Relaxed structures: GdSnN

Hydrostatic pressure was applied to GdSnN. The atoms and the lattice relaxed at each pressure.

GdSnN (P4/nmm), spin-polarized, relaxed in HSEsol:
{"group": "P4/nmm", "origin": 2, "cell": {"a": 4.099, "c": 7.872}, "sites": [["Gd", "2c", 0.25, 0.25, 0.8819], ["N", "2a", 0.25, 0.75, 0], ["Sn", "2c", 0.25, 0.25, 0.4356]]}

GdSnN (P4/nmm), at 0.5 GPa, spin-polarized, relaxed in PBEsol:
{"group": "P4/nmm", "origin": 2, "cell": {"a": 4.041, "c": 7.71}, "sites": [["Gd", "2c", 0.25, 0.25, 0.8757], ["N", "2a", 0.25, 0.75, 0], ["Sn", "2c", 0.25, 0.25, 0.418]]}

GdSnN (P4/nmm), at 0.5 GPa, spin-polarized, relaxed in r2SCAN:
{"group": "P4/nmm", "origin": 2, "cell": {"a": 4.097, "c": 7.935}, "sites": [["Gd", "2c", 0.25, 0.25, 0.8791], ["N", "2a", 0.25, 0.75, 0], ["Sn", "2c", 0.25, 0.25, 0.4273]]}

GdSnN (P4/nmm), at 0.5 GPa, spin-polarized, relaxed in HSE06:
{"group": "P4/nmm", "origin": 2, "cell": {"a": 4.132, "c": 7.968}, "sites": [["Gd", "2c", 0.25, 0.25, 0.8833], ["N", "2a", 0.25, 0.75, 0], ["Sn", "2c", 0.25, 0.25, 0.4367]]}

GdSnN (P4/nmm), at 0.5 GPa, spin-polarized, relaxed in HSEsol:
{"group": "P4/nmm", "origin": 2, "cell": {"a": 4.092, "c": 7.807}, "sites": [["Gd", "2c", 0.25, 0.25, 0.8808], ["N", "2a", 0.25, 0.75, 0], ["Sn", "2c", 0.25, 0.25, 0.4341]]}

GdSnN (P4/nmm), at 1 GPa, spin-polarized, relaxed in PBEsol:
{"group": "P4/nmm", "origin": 2, "cell": {"a": 4.032, "c": 7.668}, "sites": [["Gd", "2c", 0.25, 0.25, 0.8748], ["N", "2a", 0.25, 0.75, 0], ["Sn", "2c", 0.25, 0.25, 0.417]]}

GdSnN (P4/nmm), at 1 GPa, spin-polarized, relaxed in r2SCAN:
{"group": "P4/nmm", "origin": 2, "cell": {"a": 4.085, "c": 7.892}, "sites": [["Gd", "2c", 0.25, 0.25, 0.8778], ["N", "2a", 0.25, 0.75, 0], ["Sn", "2c", 0.25, 0.25, 0.4259]]}

GdSnN (P4/nmm), at 1 GPa, spin-polarized, relaxed in HSE06:
{"group": "P4/nmm", "origin": 2, "cell": {"a": 4.124, "c": 7.903}, "sites": [["Gd", "2c", 0.25, 0.25, 0.8822], ["N", "2a", 0.25, 0.75, 0], ["Sn", "2c", 0.25, 0.25, 0.4352]]}

GdSnN (P4/nmm), at 1 GPa, spin-polarized, relaxed in HSEsol:
{"group": "P4/nmm", "origin": 2, "cell": {"a": 4.085, "c": 7.747}, "sites": [["Gd", "2c", 0.25, 0.25, 0.8799], ["N", "2a", 0.25, 0.75, 0], ["Sn", "2c", 0.25, 0.25, 0.4326]]}

GdSnN (P4/nmm), at 2 GPa, spin-polarized, relaxed in PBEsol:
{"group": "P4/nmm", "origin": 2, "cell": {"a": 4.015, "c": 7.595}, "sites": [["Gd", "2c", 0.25, 0.25, 0.8731], ["N", "2a", 0.25, 0.75, 0], ["Sn", "2c", 0.25, 0.25, 0.4153]]}

GdSnN (P4/nmm), at 2 GPa, spin-polarized, relaxed in r2SCAN:
{"group": "P4/nmm", "origin": 2, "cell": {"a": 4.066, "c": 7.808}, "sites": [["Gd", "2c", 0.25, 0.25, 0.8758], ["N", "2a", 0.25, 0.75, 0], ["Sn", "2c", 0.25, 0.25, 0.4238]]}

GdSnN (P4/nmm), at 2 GPa, spin-polarized, relaxed in HSE06:
{"group": "P4/nmm", "origin": 2, "cell": {"a": 4.109, "c": 7.784}, "sites": [["Gd", "2c", 0.25, 0.25, 0.8803], ["N", "2a", 0.25, 0.75, 0], ["Sn", "2c", 0.25, 0.25, 0.4324]]}

GdSnN (P4/nmm), at 2 GPa, spin-polarized, relaxed in HSEsol:
{"group": "P4/nmm", "origin": 2, "cell": {"a": 4.073, "c": 7.652}, "sites": [["Gd", "2c", 0.25, 0.25, 0.8783], ["N", "2a", 0.25, 0.75, 0], ["Sn", "2c", 0.25, 0.25, 0.4302]]}
